Relaxed surfaces of K3TiFeMnAs4 (Aem2)

Miller indices refer to the conventional cell with roughly a = 8.6 Å, b = 8.7 Å, c = 14.4 Å. A slab's termination, or an adsorbate's site, needn't be the most stable one. Unless it was free, the lattice is the bulk crystal's, which may come from another functional.

A (001) slab (16 As, 4 Fe, 12 K, 4 Mn and 4 Ti atoms, net moment 0.6 μB), relaxed in r2SCAN+rVV10 with the first 14 atoms held:
40
Lattice="8.7638 0 0 0 8.7713 0 0 0 28.0197" pbc="T T F"
As 2.22 0.072 11.707
As 2.22 4.314 11.707
As 6.544 4.458 11.707
As 6.544 8.699 11.707
K 4.677 2.193 12.975
K 4.087 6.579 12.975
K 1.941 0.199 15.045
K 1.941 4.187 15.045
K 6.823 4.584 15.045
K 6.823 8.573 15.045
As 4.594 2.193 16.27
As 4.17 6.579 16.27
As 0.072 2.193 16.826
As 8.692 6.579 16.826
K 6.632 0.185 7.923
K 6.65 4.19 7.946
K 2.113 4.582 7.946
K 2.132 8.586 7.923
As 4.186 2.188 9.025
As 4.578 6.583 9.025
As 8.757 2.172 9.359
As 0.007 6.599 9.359
Mn 4.382 0 10.371
Mn 4.382 4.386 10.371
Ti 2.161 2.2 10.488
Ti 6.603 6.571 10.488
Fe 0 0 10.663
Fe 0 4.386 10.677
Mn 4.382 0 17.583
Mn 4.382 4.386 17.583
Ti 6.577 2.193 17.759
Ti 2.187 6.579 17.759
Fe 0 0 18.014
Fe 0 4.386 18.014
As 6.54 0.059 18.95
As 6.54 4.326 18.95
As 2.224 4.445 18.95
As 2.223 8.712 18.95
K 4.071 2.193 20.372
K 4.693 6.578 20.372

A (100) slab (16 As, 4 Fe, 12 K, 4 Mn and 4 Ti atoms), relaxed in r2SCAN+rVV10 with the first 24 atoms held:
40
Lattice="8.486 0 0 -3.9528 7.5091 0 0 0 33.0877" pbc="T T F"
As 2.621 6.102 12.09
As 0.355 2.347 12.234
Fe 2.498 3.615 12.162
Fe -3.721 7.369 12.162
K 6.285 1.561 14.102
K -0.14 4.975 14.102
Ti 3.423 5.618 14.338
As 3.362 3.177 14.381
As -2.931 6.809 14.381
K 3.277 0.583 16.248
As 2.146 6.389 16.331
Mn 8.346 0.085 16.544
Mn 2.126 3.839 16.544
As -0.121 2.634 16.756
K 5.544 4.338 16.839
Ti 1.157 1.863 18.75
As 3.288 3.054 18.706
As -2.857 6.932 18.706
K 6.08 1.22 18.985
K 0.066 5.315 18.985
Fe 2.498 3.615 20.926
As 2.621 6.102 20.854
Fe -3.721 7.369 20.926
As 0.355 2.347 20.998
K -2.356 4.743 7.82
As 0.707 4.09 8.78
As -3.438 7.054 9.738
K 6.479 1.401 9.839
Mn 2.914 4.962 9.796
Ti 1.309 2.051 9.957
As 3.699 2.612 10.346
K -0.443 6.483 10.864
K 5.776 2.733 22.224
As -2.522 6.368 22.743
Ti 3.574 5.806 23.131
K 0.259 5.159 23.247
Mn 0.644 1.208 23.292
As 2.779 3.301 23.349
As 6.922 0.337 24.306
K 3.858 0.987 25.266

A (013) slab (24 As, 6 Fe, 18 K, 6 Mn and 6 Ti atoms, net moment 0.2 μB), relaxed in r2SCAN+rVV10 with the first 29 atoms held:
60
Lattice="8.7638 0 0 0 15.0294 0 0 0 29.5512" pbc="T T F"
As 4.17 1.211 11.937
Mn 4.382 3.76 12.016
K 1.941 13.555 12.02
As 8.692 1.48 12.423
Fe 0 3.97 12.396
Ti 2.176 1.933 13.243
As 6.544 4.5 13.207
As 2.22 4.374 13.276
K 4.087 6.969 13.292
K 1.941 10.064 13.948
K 6.823 9.716 14.14
As 4.594 12.402 14.057
Mn 4.382 14.95 14.136
Fe 0 0.131 14.516
As 0.072 12.67 14.543
As 2.22 0.661 15.327
As 6.544 0.535 15.396
K 4.677 3.13 15.411
Ti 6.588 13.123 15.363
K 6.823 6.224 16.067
As 4.17 8.562 16.176
K 1.941 5.876 16.26
Mn 4.382 11.111 16.256
Fe 0 11.321 16.636
As 8.692 8.831 16.663
As 6.544 11.851 17.447
Ti 2.176 9.284 17.483
As 2.22 11.725 17.516
K 4.087 14.32 17.531
K 1.974 6.687 8.165
K 2.152 2.79 9.816
As 4.591 5.098 9.834
K 6.687 2.499 10.023
Mn 4.438 7.573 10.224
As 0.085 5.179 10.251
As 2.343 8.782 10.712
Fe 0.287 7.566 10.857
K 4.744 10.85 11.035
Ti 6.635 5.791 11.092
As 6.684 8.278 11.158
K 6.707 14.069 12.023
K 1.863 2.553 18.036
As 4.55 4.83 18.235
K 6.603 2.051 18.41
Mn 4.366 7.366 18.429
As 0.013 5.137 18.731
Fe 8.723 7.601 18.799
K 0.102 13.544 19.266
Ti 6.517 5.532 19.568
As 2.193 8.042 19.586
As 6.5 7.982 19.676
K 4.619 10.677 19.851
As 3.929 1.059 20.257
Mn 4.306 3.531 20.425
As 8.709 1.391 20.679
Fe 8.683 3.76 20.726
As 2.118 4.217 21.489
Ti 2.115 1.807 21.57
As 6.492 4.088 21.552
K 4.118 6.715 22.029
